Relaxed crystal structures

Cs2HgSnPo4 (C222), relaxed in r2SCAN+rVV10:
{"group": "C222", "cell": {"a": 6.613, "b": 15.463, "c": 6.592}, "sites": [["Cs", "4k", 0.25, 0.25, 0.2573], ["Sn", "2a", 0, 0, 0], ["Hg", "2c", 0.5, 0, 0.5], ["Po", "8l", 0.2455, 0.1132, 0.7586]]}
